Relaxed surfaces of NaSi8Y7 (Pmmn)

Miller indices refer to the conventional cell with roughly a = 4.3 Å, b = 3.8 Å, c = 42.2 Å. A slab's termination, or an adsorbate's site, needn't be the most stable one. Unless it was free, the lattice is the bulk crystal's, which may come from another functional.

A (110) slab (8 Na, 64 Si and 56 Y atoms), relaxed in r2SCAN with the first 64 atoms held:
128
Lattice="5.7713 0 0 0 42.4089 0 0 0 25.3297" pbc="T T F"
Na 0.17 1.046 10.516
Si 3.055 2.108 10.516
Si 0.17 8.809 10.516
Y 3.055 9.491 10.516
Y 0.17 11.81 10.516
Si 3.055 12.491 10.516
Si 0.17 19.365 10.516
Y 3.055 20.047 10.516
Y 0.17 22.361 10.516
Si 3.055 23.044 10.516
Si 0.17 29.918 10.516
Y 3.055 30.599 10.516
Y 0.17 32.918 10.516
Si 3.055 33.6 10.516
Si 0.17 40.301 10.516
Na 3.055 41.363 10.516
Si 1.782 3.569 11.948
Y 4.668 4.158 11.948
Y 1.782 6.537 11.948
Si 4.668 7.211 11.948
Si 1.782 14.087 11.948
Y 4.668 14.771 11.948
Y 1.782 17.085 11.948
Si 4.668 17.767 11.948
Si 1.782 24.642 11.948
Y 4.668 25.324 11.948
Y 1.782 27.638 11.948
Si 4.668 28.322 11.948
Si 1.782 35.198 11.948
Y 4.668 35.872 11.948
Y 1.782 38.251 11.948
Si 4.668 38.84 11.948
Na 3.394 1.046 13.381
Si 0.509 2.108 13.381
Si 3.394 8.809 13.381
Y 0.509 9.491 13.381
Y 3.394 11.81 13.381
Si 0.509 12.491 13.381
Si 3.394 19.365 13.381
Y 0.509 20.047 13.381
Y 3.394 22.361 13.381
Si 0.509 23.044 13.381
Si 3.394 29.918 13.381
Y 0.509 30.599 13.381
Y 3.394 32.918 13.381
Si 0.509 33.6 13.381
Si 3.394 40.301 13.381
Na 0.509 41.363 13.381
Si 5.007 3.569 14.814
Y 2.121 4.158 14.814
Y 5.007 6.537 14.814
Si 2.121 7.211 14.814
Si 5.007 14.087 14.814
Y 2.121 14.771 14.814
Y 5.007 17.085 14.814
Si 2.121 17.767 14.814
Si 5.007 24.642 14.814
Y 2.121 25.324 14.814
Y 5.007 27.638 14.814
Si 2.121 28.322 14.814
Si 5.007 35.198 14.814
Y 2.121 35.872 14.814
Y 5.007 38.251 14.814
Si 2.121 38.84 14.814
Na 2.823 1.07 7.514
Na 5.709 41.338 7.514
Si 5.7 2.212 7.672
Si 2.885 8.779 7.676
Y 5.739 9.521 7.726
Y 2.848 11.782 7.724
Si 5.765 12.509 7.682
Si 2.877 19.345 7.684
Y 5.73 20.07 7.723
Y 2.844 22.339 7.723
Si 5.763 23.064 7.684
Si 2.88 29.9 7.682
Y 5.733 30.627 7.724
Y 2.853 32.888 7.726
Si 5.77 33.63 7.676
Si 2.814 40.197 7.672
Si 1.473 7.279 8.984
Si 4.346 14.037 8.983
Si 1.46 17.818 8.98
Si 4.346 24.591 8.98
Si 1.461 28.372 8.983
Si 4.359 35.13 8.984
Si 4.383 3.504 9.069
Y 1.487 4.154 9.075
Y 4.377 6.551 9.106
Y 1.45 14.774 9.116
Y 4.334 17.083 9.116
Y 1.448 25.326 9.116
Y 4.335 27.635 9.116
Y 1.491 35.858 9.106
Y 4.372 38.255 9.075
Si 1.498 38.905 9.069
Y 3.751 9.507 16.198
Y 0.853 11.813 16.207
Y 3.73 20.049 16.213
Y 0.845 22.36 16.213
Y 3.738 30.596 16.207
Y 0.866 32.902 16.198
Si 0.855 8.777 16.327
Si 0.833 19.315 16.349
Si 3.719 23.094 16.349
Si 3.741 33.632 16.327
Na 0.929 1.044 16.419
Si 3.788 2.176 16.422
Si 3.725 12.545 16.352
Si 0.839 29.864 16.352
Si 0.902 40.233 16.422
Na 3.815 41.365 16.419
Y 5.368 4.271 17.646
Y 2.388 6.601 17.645
Si 5.221 7.298 17.641
Si 2.306 14.07 17.647
Y 5.224 14.797 17.608
Y 2.338 17.064 17.606
Si 5.189 17.789 17.646
Si 2.304 24.62 17.646
Y 5.223 25.345 17.606
Y 2.338 27.612 17.608
Si 5.192 28.339 17.647
Si 2.336 35.111 17.641
Y 5.273 35.808 17.645
Y 2.482 38.138 17.646
Si 2.491 3.76 17.668
Si 5.377 38.649 17.668

A (110) slab (8 Na, 64 Si and 56 Y atoms), relaxed in r2SCAN with the first 80 atoms held:
128
Lattice="5.7713 0 0 0 42.4089 0 0 0 29.6281" pbc="T T F"
Si 1.782 3.569 11.948
Y 4.668 4.158 11.948
Y 1.782 6.537 11.948
Si 4.668 7.211 11.948
Si 1.782 14.087 11.948
Y 4.668 14.771 11.948
Y 1.782 17.085 11.948
Si 4.668 17.767 11.948
Si 1.782 24.642 11.948
Y 4.668 25.324 11.948
Y 1.782 27.638 11.948
Si 4.668 28.322 11.948
Si 1.782 35.198 11.948
Y 4.668 35.872 11.948
Y 1.782 38.251 11.948
Si 4.668 38.84 11.948
Na 3.394 1.046 13.381
Si 0.509 2.108 13.381
Si 3.394 8.809 13.381
Y 0.509 9.491 13.381
Y 3.394 11.81 13.381
Si 0.509 12.491 13.381
Si 3.394 19.365 13.381
Y 0.509 20.047 13.381
Y 3.394 22.361 13.381
Si 0.509 23.044 13.381
Si 3.394 29.918 13.381
Y 0.509 30.599 13.381
Y 3.394 32.918 13.381
Si 0.509 33.6 13.381
Si 3.394 40.301 13.381
Na 0.509 41.363 13.381
Si 5.007 3.569 14.814
Y 2.121 4.158 14.814
Y 5.007 6.537 14.814
Si 2.121 7.211 14.814
Si 5.007 14.087 14.814
Y 2.121 14.771 14.814
Y 5.007 17.085 14.814
Si 2.121 17.767 14.814
Si 5.007 24.642 14.814
Y 2.121 25.324 14.814
Y 5.007 27.638 14.814
Si 2.121 28.322 14.814
Si 5.007 35.198 14.814
Y 2.121 35.872 14.814
Y 5.007 38.251 14.814
Si 2.121 38.84 14.814
Na 0.848 1.046 16.247
Si 3.734 2.108 16.247
Si 0.848 8.809 16.247
Y 3.734 9.491 16.247
Y 0.848 11.81 16.247
Si 3.734 12.491 16.247
Si 0.848 19.365 16.247
Y 3.734 20.047 16.247
Y 0.848 22.361 16.247
Si 3.734 23.044 16.247
Si 0.848 29.918 16.247
Y 3.734 30.599 16.247
Y 0.848 32.918 16.247
Si 3.734 33.6 16.247
Si 0.848 40.301 16.247
Na 3.734 41.363 16.247
Si 2.46 3.569 17.68
Y 5.346 4.158 17.68
Y 2.46 6.537 17.68
Si 5.346 7.211 17.68
Si 2.46 14.087 17.68
Y 5.346 14.771 17.68
Y 2.46 17.085 17.68
Si 5.346 17.767 17.68
Si 2.46 24.642 17.68
Y 5.346 25.324 17.68
Y 2.46 27.638 17.68
Si 5.346 28.322 17.68
Si 2.46 35.198 17.68
Y 5.346 35.872 17.68
Y 2.46 38.251 17.68
Si 5.346 38.84 17.68
Na 2.823 1.113 7.493
Na 5.709 41.296 7.493
Si 5.706 2.281 7.665
Si 2.82 40.128 7.665
Si 4.38 3.565 9.059
Y 1.483 4.245 9.077
Y 4.468 6.602 9.127
Si 1.609 7.316 9.118
Si 4.494 35.093 9.118
Y 1.582 35.806 9.127
Y 4.369 38.164 9.077
Si 1.494 38.844 9.059
Si 2.994 2.134 10.442
Si 0.193 8.801 10.429
Si 3.078 33.608 10.429
Si 0.108 40.275 10.442
Na 0.101 1.033 10.478
Si 3.176 12.574 10.548
Si 0.291 29.835 10.548
Na 2.987 41.376 10.478
Y 3.072 9.549 10.582
Y 0.279 11.85 10.579
Y 3.165 30.559 10.579
Y 0.186 32.86 10.582
Y 1.088 9.458 19.043
Y 3.974 32.951 19.043
Si 3.967 8.722 19.083
Y 4.051 11.764 19.058
Si 4.045 19.339 19.077
Y 1.173 20.065 19.081
Y 4.059 22.344 19.081
Si 1.16 23.07 19.077
Y 1.165 30.645 19.058
Si 1.081 33.687 19.083
Si 1.166 12.5 19.211
Si 4.052 29.909 19.211
Si 5.534 14.017 20.517
Y 2.677 14.737 20.479
Y 5.645 17.049 20.494
Y 2.759 25.36 20.494
Y 5.563 27.672 20.479
Si 2.648 28.392 20.517
Si 2.754 17.799 20.633
Si 5.64 24.61 20.633
Si 1.342 19.346 21.913
Y 4.259 20.065 21.871
Y 1.374 22.344 21.871
Si 4.228 23.063 21.913
